Relaxed structures: F-43m YPtSb(110) on Fd-3m Ag2MoO4(110)

2 cells of YPtSb(110) on 1 of Ag2MoO4(110), with [001] along [1-10]; the film is strained by −0.5% and −0.5% in the plane and +0.5% along its normal. The learned potential PET-MAD placed the film on the substrate, for up to three pairs of terminations. DFT then relaxed up to 6 Å on each side of the interface, with the rest of the substrate held and the rest of the film rigid, and the same atoms of each slab alone.

The interface (24 Ag, 12 Mo, 48 O, 20 Pt, 20 Sb and 20 Y atoms), relaxed in r2SCAN+rVV10:
144
Lattice="6.5335 0 0 0 9.2398 0 0 0 56" pbc="T T F"
O 3.537 0.597 7.104
O 6.444 1.495 7.139
Ag 0.499 8.697 7.431
O 2.169 7.411 7.815
O 5.073 7.755 8.327
Mo 3.467 8.62 8.284
Ag 1.745 5.443 8.54
Mo 6.421 2.377 8.641
Ag 4.962 5.599 8.619
O 4.995 3.45 8.673
O 1.385 3.336 8.776
O 3.138 0.175 9.829
O 6.346 1.226 10.02
Ag 3.24 3.157 10.232
Ag 0.044 8.081 10.291
O 3.298 6.015 10.423
O 0.1 5.686 10.457
Ag 1.703 1.15 11.711
Ag 4.725 1.185 11.784
O 5.084 3.622 11.788
O 1.455 3.544 11.864
Mo 0.025 4.615 11.862
Mo 3.267 6.988 11.887
O 1.788 7.989 11.928
O 4.724 8.011 11.937
O 0 5.648 13.3
O 3.267 5.902 13.3
Ag 3.267 3.465 13.479
Ag 0 8.085 13.479
O 3.267 1.028 13.659
O 0 1.282 13.659
Mo 3.267 0 15.113
Mo 0 2.31 15.113
O 1.454 3.338 15.113
O 5.079 3.338 15.113
Ag 1.633 5.775 15.113
Ag 4.9 5.775 15.113
O 1.813 8.212 15.113
O 4.721 8.212 15.113
O 3.267 1.028 16.567
O 0 1.282 16.567
Ag 3.267 3.465 16.746
Ag 0 8.085 16.746
O 0 5.648 16.925
O 3.267 5.902 16.925
Ag 1.633 1.155 18.379
Ag 4.9 1.155 18.379
O 1.454 3.592 18.379
O 5.079 3.592 18.379
Mo 0 4.62 18.379
Mo 3.267 6.93 18.379
O 1.813 7.958 18.379
O 4.721 7.958 18.379
O 0 5.648 19.834
O 3.267 5.902 19.834
Ag 3.267 3.465 20.013
Ag 0 8.085 20.013
O 3.267 1.028 20.192
O 0 1.282 20.192
Ag 1.849 5.653 21.539
Ag 4.853 5.768 21.461
O 5.064 3.323 21.562
O 1.82 8.191 21.587
Mo 3.205 0.059 21.697
Mo 6.482 2.298 21.663
O 1.397 3.298 21.711
O 4.674 8.297 21.775
O 0.102 5.638 22.96
O 3.047 1.026 23.176
O 6.385 1.294 23.157
Ag 6.509 8.233 23.232
O 4.097 5.602 23.584
O 1.758 7.065 24.415
Mo 0.346 5.169 24.629
O 2.014 4.552 24.85
Mo 3.335 6.36 24.918
Ag 2.732 2.374 24.953
O 5.835 3.784 25.084
Ag 5.441 1.172 25.2
O 4.229 7.889 25.191
Ag 1.454 9.207 25.49
O 6.313 6.35 25.868
O 3.862 5.616 26.565
Ag 3.602 1.027 27.219
Y 4.969 3.752 27.161
Y 5.074 7.59 27.247
Pt 0.129 0.899 27.766
Sb 1.733 3.158 27.794
Pt 0.495 5.546 28.007
Sb 1.766 7.93 27.994
Pt 3.695 3.204 29.944
Sb 5.22 0.925 29.996
Sb 5.286 5.548 30.025
Pt 3.678 7.877 30.03
Y 1.966 0.954 30.076
Y 2.093 5.512 30.114
Pt 0.355 0.921 32.365
Sb 1.989 3.232 32.366
Y 5.246 3.232 32.366
Pt 0.355 5.541 32.365
Sb 1.989 7.852 32.366
Y 5.246 7.852 32.366
Y 1.98 0.922 34.7
Sb 5.256 0.922 34.7
Pt 3.622 3.231 34.699
Y 1.98 5.542 34.7
Sb 5.256 5.542 34.7
Pt 3.622 7.851 34.699
Pt 0.355 0.921 37.033
Sb 1.989 3.232 37.034
Y 5.246 3.232 37.034
Pt 0.355 5.541 37.033
Sb 1.989 7.852 37.034
Y 5.246 7.852 37.034
Y 1.98 0.922 39.368
Sb 5.256 0.922 39.368
Pt 3.622 3.231 39.367
Y 1.98 5.542 39.368
Sb 5.256 5.542 39.368
Pt 3.622 7.851 39.367
Pt 0.355 0.921 41.701
Sb 1.989 3.232 41.702
Y 5.246 3.232 41.702
Pt 0.355 5.541 41.701
Sb 1.989 7.852 41.702
Y 5.246 7.852 41.702
Y 1.98 0.922 44.036
Sb 5.256 0.922 44.036
Pt 3.622 3.231 44.035
Y 1.98 5.542 44.036
Sb 5.256 5.542 44.036
Pt 3.622 7.851 44.035
Pt 0.391 0.923 46.382
Sb 1.975 3.231 46.359
Y 5.27 3.233 46.359
Pt 0.391 5.543 46.382
Sb 1.975 7.851 46.359
Y 5.27 7.853 46.359
Pt 3.659 3.23 48.502
Pt 3.659 7.85 48.502
Y 1.974 0.921 48.699
Y 1.974 5.541 48.699
Sb 5.255 0.921 48.796
Sb 5.255 5.54 48.796

The strained slab of F-43m YPtSb(110) alone (20 Pt, 20 Sb and 20 Y atoms), relaxed in r2SCAN+rVV10:
60
Lattice="6.5335 0 0 0 9.2398 0 0 0 34.56" pbc="T T F"
Sb 1.809 3.174 6.652
Sb 1.81 7.793 6.652
Y 5.044 3.174 6.798
Y 5.044 7.793 6.799
Pt 0.149 0.864 7.005
Pt 0.149 5.483 7.005
Y 1.793 0.864 9.101
Sb 5.024 0.864 9.111
Pt 3.485 3.174 9.128
Y 1.793 5.484 9.101
Sb 5.024 5.483 9.111
Pt 3.485 7.793 9.128
Pt 0.161 0.863 11.446
Sb 1.796 3.174 11.447
Y 5.053 3.173 11.447
Pt 0.161 5.483 11.446
Sb 1.796 7.794 11.447
Y 5.053 7.793 11.447
Y 1.786 0.863 13.781
Sb 5.062 0.864 13.781
Pt 3.428 3.173 13.78
Y 1.786 5.483 13.781
Sb 5.062 5.484 13.781
Pt 3.428 7.793 13.78
Pt 0.161 0.863 16.114
Sb 1.796 3.174 16.115
Y 5.053 3.173 16.115
Pt 0.161 5.483 16.114
Sb 1.796 7.794 16.115
Y 5.053 7.793 16.115
Y 1.786 0.863 18.449
Sb 5.062 0.864 18.449
Pt 3.428 3.173 18.448
Y 1.786 5.483 18.449
Sb 5.062 5.484 18.449
Pt 3.428 7.793 18.448
Pt 0.161 0.863 20.782
Sb 1.796 3.174 20.783
Y 5.053 3.173 20.783
Pt 0.161 5.483 20.782
Sb 1.796 7.794 20.783
Y 5.053 7.793 20.783
Y 1.786 0.863 23.117
Sb 5.062 0.864 23.117
Pt 3.428 3.173 23.116
Y 1.786 5.483 23.117
Sb 5.062 5.484 23.117
Pt 3.428 7.793 23.116
Sb 1.782 3.173 25.44
Y 5.076 3.174 25.44
Sb 1.782 7.793 25.44
Y 5.076 7.794 25.44
Pt 0.197 0.864 25.463
Pt 0.197 5.484 25.463
Pt 3.465 3.172 27.583
Pt 3.465 7.792 27.583
Y 1.78 0.862 27.78
Y 1.78 5.482 27.78
Sb 5.061 0.862 27.877
Sb 5.061 5.482 27.877
